Relaxed structures: P-6m2 WC(10-10) on F-43m CdSe(100)

9 cells of WC(10-10) on 4 of CdSe(100), with [1-210] along [01-1]; the film is strained by +1.7% and −0.8% in the plane and −0.3% along its normal. The learned potential PET-MAD placed the film on the substrate, for up to three pairs of terminations. DFT then relaxed up to 6 Å on each side of the interface, with the rest of the substrate held and the rest of the film rigid, and the same atoms of each slab alone.

The strained slab of P-6m2 WC(10-10) alone (45 C and 45 W atoms), relaxed in r2SCAN+rVV10:
90
Lattice="0 8.6421 0 -8.6421 0 0 0 0 24" pbc="T T F"
C -8.108 2.817 6.705
C -5.227 2.817 6.705
C -2.346 2.817 6.706
C -8.108 5.697 6.705
C -5.227 5.697 6.705
C -2.346 5.697 6.705
C -8.108 8.578 6.706
C -5.227 8.578 6.706
C -2.346 8.578 6.706
W -6.668 1.377 7.308
W -3.787 1.377 7.308
W -0.906 1.377 7.308
W -6.668 4.257 7.308
W -3.787 4.257 7.308
W -0.906 4.257 7.308
W -6.668 7.138 7.308
W -3.787 7.138 7.308
W -0.906 7.138 7.308
C -8.108 1.377 9.013
C -5.227 1.377 9.013
C -2.346 1.377 9.013
C -8.108 4.257 9.013
C -5.227 4.257 9.013
C -2.346 4.257 9.013
C -8.108 7.138 9.013
C -5.227 7.138 9.013
C -2.346 7.138 9.013
W -6.668 2.817 9.836
W -3.787 2.817 9.836
W -0.906 2.817 9.836
W -6.668 5.698 9.836
W -3.787 5.698 9.836
W -0.906 5.698 9.836
W -6.668 8.578 9.836
W -3.787 8.578 9.836
W -0.906 8.578 9.836
C -8.108 2.817 11.513
C -5.227 2.817 11.513
C -2.347 2.817 11.513
C -8.108 5.698 11.513
C -5.227 5.698 11.513
C -2.347 5.698 11.513
C -8.108 8.578 11.513
C -5.227 8.578 11.513
C -2.347 8.578 11.513
W -6.668 1.377 12.349
W -3.787 1.377 12.349
W -0.906 1.377 12.349
W -6.668 4.257 12.349
W -3.787 4.257 12.349
W -0.906 4.257 12.349
W -6.668 7.138 12.349
W -3.787 7.138 12.349
W -0.906 7.138 12.349
C -8.114 1.376 14.015
C -5.233 1.376 14.015
C -2.352 1.376 14.015
C -8.114 4.257 14.015
C -5.233 4.257 14.015
C -2.352 4.257 14.015
C -8.114 7.137 14.015
C -5.233 7.137 14.015
C -2.352 7.137 14.015
W -6.669 2.817 14.871
W -3.788 2.817 14.871
W -0.908 2.817 14.871
W -6.669 5.697 14.871
W -3.788 5.697 14.871
W -0.908 5.697 14.871
W -6.669 8.578 14.871
W -3.788 8.578 14.871
W -0.908 8.578 14.871
C -8.111 2.816 16.573
C -5.231 2.816 16.573
C -2.35 2.816 16.573
C -8.111 5.697 16.573
C -5.231 5.697 16.573
C -2.35 5.697 16.573
C -8.111 8.578 16.573
C -5.231 8.578 16.573
C -2.35 8.578 16.573
W -6.67 1.376 17.295
W -3.789 1.376 17.295
W -0.909 1.376 17.295
W -6.67 4.256 17.295
W -3.789 4.256 17.295
W -0.909 4.256 17.295
W -6.67 7.137 17.295
W -3.789 7.137 17.295
W -0.909 7.137 17.295

The interface (45 C, 32 Cd, 32 Se and 45 W atoms), relaxed in r2SCAN+rVV10:
154
Lattice="0 8.6421 0 -8.6421 0 0 0 0 50.4" pbc="T T F"
Cd -4.329 4.314 7.526
Cd -0.008 8.635 7.526
Se -2.452 -0.001 7.644
Se -6.773 4.32 7.644
Se -1.885 4.318 7.643
Se -6.206 8.639 7.643
Cd -6.486 2.158 9.2
Cd -2.165 2.159 9.203
Cd -6.486 6.48 9.203
Cd -2.165 6.479 9.2
Se -0.004 2.148 10.751
Se -4.327 2.174 10.751
Se -4.325 6.469 10.751
Se -0.006 6.495 10.751
Cd -4.321 0 12.268
Cd 0 0 12.268
Cd -4.321 4.321 12.268
Cd 0 4.321 12.268
Se -6.482 0 13.795
Se -2.16 0 13.795
Se -6.482 4.321 13.795
Se -2.16 4.321 13.795
Cd -6.482 2.16 15.323
Cd -2.16 2.16 15.323
Cd -6.482 6.482 15.323
Cd -2.16 6.482 15.323
Se -4.321 2.16 16.851
Se 0 2.16 16.851
Se -4.321 6.482 16.851
Se 0 6.482 16.851
Cd -4.321 0 18.378
Cd 0 0 18.378
Cd -4.321 4.321 18.378
Cd 0 4.321 18.378
Se -6.482 0 19.906
Se -2.16 0 19.906
Se -6.482 4.321 19.906
Se -2.16 4.321 19.906
Cd -6.482 2.16 21.434
Cd -2.16 2.16 21.434
Cd -6.482 6.482 21.434
Cd -2.16 6.482 21.434
Se -4.321 2.16 22.962
Se 0 2.16 22.962
Se -4.321 6.482 22.962
Se 0 6.482 22.962
Cd -4.321 0 24.489
Cd 0 0 24.489
Cd -4.321 4.321 24.489
Cd 0 4.321 24.489
Se -2.166 -0.001 26.023
Se -6.492 4.321 26.031
Se -2.152 4.32 26.034
Se -6.478 8.641 26.025
Cd -6.506 2.156 27.577
Cd -2.147 2.151 27.58
Cd -6.507 6.485 27.58
Cd -2.148 6.489 27.579
Se -0.004 1.913 29.147
Se -4.327 2.399 29.097
Se -4.327 6.249 29.1
Se -0.006 6.726 29.147
Cd -4.343 0.004 30.015
Cd -0.023 4.319 30.006
C -7.239 4.319 32.115
C -1.486 4.319 32.111
C -7.242 1.433 32.208
C -4.364 1.418 32.176
C -1.485 1.432 32.208
C -4.364 4.319 32.215
C -7.242 7.205 32.208
C -4.364 7.219 32.178
C -1.485 7.205 32.208
W -5.81 2.889 32.792
W -2.916 2.888 32.79
W -0.043 2.879 32.794
W -5.81 5.749 32.792
W -2.916 5.749 32.79
W -0.043 5.759 32.794
W -5.822 8.64 32.82
W -2.904 8.64 32.823
W -0.043 8.64 32.817
C -5.803 1.442 34.512
C -2.925 1.442 34.512
C -0.043 1.437 34.509
C -5.809 4.319 34.498
C -2.919 4.319 34.496
C -0.043 4.319 34.492
C -5.803 7.196 34.512
C -2.925 7.196 34.512
C -0.043 7.201 34.509
W -7.244 2.879 35.325
W -4.364 2.88 35.325
W -1.484 2.88 35.325
W -7.244 5.758 35.325
W -4.364 5.758 35.325
W -1.484 5.758 35.325
W -7.243 8.64 35.335
W -4.364 8.64 35.337
W -1.485 8.64 35.336
C -7.245 1.438 37.005
C -4.364 1.438 37.005
C -1.483 1.438 37.005
C -7.245 4.319 37.005
C -4.364 4.319 37.005
C -1.483 4.319 37.005
C -7.245 7.2 37.005
C -4.364 7.2 37.005
C -1.483 7.2 37.005
W -5.804 2.879 37.842
W -2.924 2.879 37.842
W -0.043 2.879 37.842
W -5.804 5.759 37.842
W -2.924 5.759 37.842
W -0.043 5.759 37.842
W -5.804 8.64 37.842
W -2.924 8.64 37.842
W -0.043 8.64 37.842
C -5.804 1.444 39.508
C -2.923 1.444 39.508
C -0.042 1.444 39.508
C -5.804 4.325 39.508
C -2.923 4.325 39.508
C -0.042 4.325 39.508
C -5.804 7.205 39.508
C -2.923 7.205 39.508
C -0.042 7.205 39.508
W -7.245 -0.001 40.364
W -4.364 -0.001 40.364
W -1.483 -0.001 40.364
W -7.245 2.88 40.364
W -4.364 2.88 40.364
W -1.483 2.88 40.364
W -7.245 5.761 40.364
W -4.364 5.761 40.364
W -1.483 5.761 40.364
C -7.244 1.442 42.066
C -4.363 1.442 42.066
C -1.483 1.442 42.066
C -7.244 4.322 42.066
C -4.363 4.322 42.066
C -1.483 4.322 42.066
C -7.244 7.203 42.066
C -4.363 7.203 42.066
C -1.483 7.203 42.066
W -5.804 0 42.788
W -2.923 0 42.788
W -0.042 0 42.788
W -5.804 2.881 42.788
W -2.923 2.881 42.788
W -0.042 2.881 42.788
W -5.804 5.762 42.788
W -2.923 5.762 42.788
W -0.042 5.762 42.788
